Relaxed surfaces of SnGe9 (I-4)

Miller indices refer to the conventional cell with roughly a = 9.1 Å, c = 5.8 Å. A slab's termination, or an adsorbate's site, needn't be the most stable one. Unless it was free, the lattice is the bulk crystal's, which may come from another functional.

A (130) slab (36 Ge and 4 Sn atoms), relaxed in r2SCAN+rVV10 with the first 20 atoms held:
40
Lattice="5.7461 0 0 2.873 14.3522 0 0 0 24.4293" pbc="T T F"
Ge 4.403 4.236 10.019
Ge 7.089 7.237 10.01
Ge 1.53 1.505 10.142
Ge 4.31 10.047 10.081
Ge 7.089 12.856 10.151
Ge 2.867 0.011 11.548
Ge 5.752 2.838 11.527
Sn 2.873 5.741 11.516
Ge 5.752 8.644 11.505
Ge 2.867 11.471 11.483
Ge 7.276 9.976 12.89
Ge 4.216 12.978 12.881
Ge 4.31 1.435 12.951
Ge 1.343 4.244 13.021
Ge 4.403 7.246 13.012
Ge 5.752 0.033 14.375
Ge 2.867 2.86 14.354
Ge 5.741 5.752 14.419
Ge 2.879 8.579 14.397
Sn 5.746 11.482 14.386
Ge 3.928 12.444 6.96
Ge 1.938 4.723 7.085
Ge 3.427 0.813 7.418
Ge 7.843 10.816 7.736
Ge 3.666 6.43 7.808
Sn 5.716 0.033 8.535
Ge 2.93 2.923 8.581
Ge 5.878 5.666 8.562
Ge 2.847 8.63 8.63
Ge 5.62 11.516 8.605
Ge 1.47 1.434 15.797
Ge 4.316 4.29 15.812
Ge 7.094 7.271 15.849
Ge 4.163 9.978 15.994
Ge 7.437 12.933 15.955
Ge 5.218 13.644 16.648
Ge 2.196 5.143 16.688
Ge 6.281 9.344 16.972
Ge 3.429 11.93 17.46
Sn 6.113 3.216 17.589

A (130) slab (72 Ge and 8 Sn atoms), relaxed in r2SCAN+rVV10 with the first 30 atoms held:
80
Lattice="5.7461 0 0 0 28.7043 0 0 0 25.9019" pbc="T T F"
Ge 2.867 0.011 11.548
Ge 0.006 2.838 11.527
Sn 2.873 5.741 11.516
Ge 0.006 8.644 11.505
Ge 2.867 11.471 11.483
Ge 5.741 14.363 11.548
Ge 2.879 17.19 11.527
Sn 0 20.093 11.516
Ge 2.879 22.996 11.505
Ge 5.741 25.823 11.483
Ge 1.53 9.976 12.89
Ge 4.216 12.978 12.881
Ge 4.403 24.329 12.89
Ge 1.343 27.33 12.881
Ge 4.31 1.435 12.951
Ge 1.343 4.244 13.021
Ge 4.403 7.246 13.012
Ge 1.437 15.787 12.951
Ge 4.216 18.597 13.021
Ge 1.53 21.598 13.012
Ge 0.006 0.033 14.375
Ge 2.867 2.86 14.354
Ge 5.741 5.752 14.419
Ge 2.879 8.579 14.397
Sn 0 11.482 14.386
Ge 2.879 14.385 14.375
Ge 5.741 17.212 14.354
Ge 2.867 20.104 14.419
Ge 0.006 22.931 14.397
Sn 2.873 25.834 14.386
Ge 2.199 27.437 6.941
Ge 1.854 4.832 7.073
Ge 3.614 0.7 7.708
Ge 1.672 11.268 7.794
Ge 3.465 6.629 7.902
Sn 3.333 13.807 8.192
Ge 3.499 19.678 8.42
Sn 0.236 28.53 8.539
Ge 2.843 2.946 8.563
Ge 5.731 5.744 8.557
Ge 2.612 8.887 8.611
Ge 3.119 25.7 8.693
Ge 5.273 11.841 8.798
Ge 5.014 23.771 8.962
Ge 5.245 17.974 9.299
Ge 1.743 18.695 9.939
Ge 4.218 21.609 9.936
Ge 4.432 4.192 9.996
Ge 1.293 7.252 9.996
Ge 1.434 24.457 10.016
Ge 1.501 1.511 10.124
Ge 4.271 10.013 10.096
Ge 1.51 12.933 10.08
Ge 4.339 15.799 10.063
Ge 4.292 27.24 10.176
Ge 1.419 18.687 15.726
Ge 1.466 1.424 15.839
Ge 4.383 4.29 15.822
Ge 1.398 7.21 15.806
Ge 4.374 15.712 15.778
Ge 4.166 9.971 15.906
Ge 1.559 13.03 15.906
Ge 4.307 21.47 15.886
Ge 1.345 24.318 15.965
Ge 4.616 27.232 15.963
Ge 2.372 27.953 16.603
Ge 2.141 22.156 16.94
Ge 2.4 5.382 17.104
Ge 0.246 20.227 17.209
Ge 5.485 8.336 17.291
Ge 2.858 11.478 17.344
Ge 5.716 14.277 17.338
Sn 3.109 17.397 17.363
Ge 0.626 26.249 17.482
Sn 0.46 3.415 17.71
Ge 0.592 10.594 18
Ge 4.545 5.954 18.108
Ge 0.741 16.523 18.194
Ge 4.727 12.391 18.829
Ge 5.072 18.49 18.961
